Relaxed structures: Fm-3m RbCl(100) on Fm-3m BaSe(100)

1 cell of RbCl(100) on 1 of BaSe(100), with [01-1] along [011]; the film is strained by +0.9% and +0.9% in the plane and +0.1% along its normal. The learned potential PET-MAD placed the film on the substrate, for up to three pairs of terminations. DFT then relaxed up to 6 Å on each side of the interface, with the rest of the substrate held and the rest of the film rigid, and the same atoms of each slab alone.

The interface (6 Ba, 6 Cl, 6 Rb and 6 Se atoms), relaxed in r2SCAN+rVV10:
24
Lattice="4.6734 0 0 0 4.6734 0 0 0 50.4" pbc="T T F"
Se 0.002 0.005 7.105
Ba 2.339 2.341 7.128
Ba 0.003 0.005 10.357
Se 2.338 2.343 10.363
Se 0 0 13.678
Ba 2.337 2.337 13.678
Ba 0 0 16.983
Se 2.337 2.337 16.983
Ba 2.34 2.332 20.283
Se 0.003 4.668 20.303
Se 2.342 2.328 23.571
Ba 0.006 4.665 23.579
Rb 2.353 2.324 26.924
Cl 0.015 4.661 26.861
Cl 2.362 2.3 30.207
Rb 0.025 4.637 30.163
Rb 2.375 2.279 33.45
Cl 0.038 4.616 33.45
Cl 2.375 2.279 36.729
Rb 0.038 4.616 36.729
Rb 2.386 2.288 40.012
Cl 0.033 4.616 40.016
Cl 2.373 2.278 43.275
Rb 0.038 4.616 43.273

The strained slab of Fm-3m RbCl(100) alone (6 Cl and 6 Rb atoms), relaxed in r2SCAN+rVV10:
12
Lattice="4.6734 0 0 0 4.6734 0 0 0 30.24" pbc="T T F"
Rb 2.386 2.263 6.946
Cl 0.047 4.604 6.938
Cl 2.388 2.258 10.188
Rb 0.054 4.592 10.2
Rb 2.383 2.267 13.477
Cl 0.046 4.604 13.477
Cl 2.383 2.267 16.756
Rb 0.046 4.604 16.756
Rb 2.394 2.276 20.039
Cl 0.041 4.604 20.044
Cl 2.381 2.266 23.302
Rb 0.045 4.604 23.3
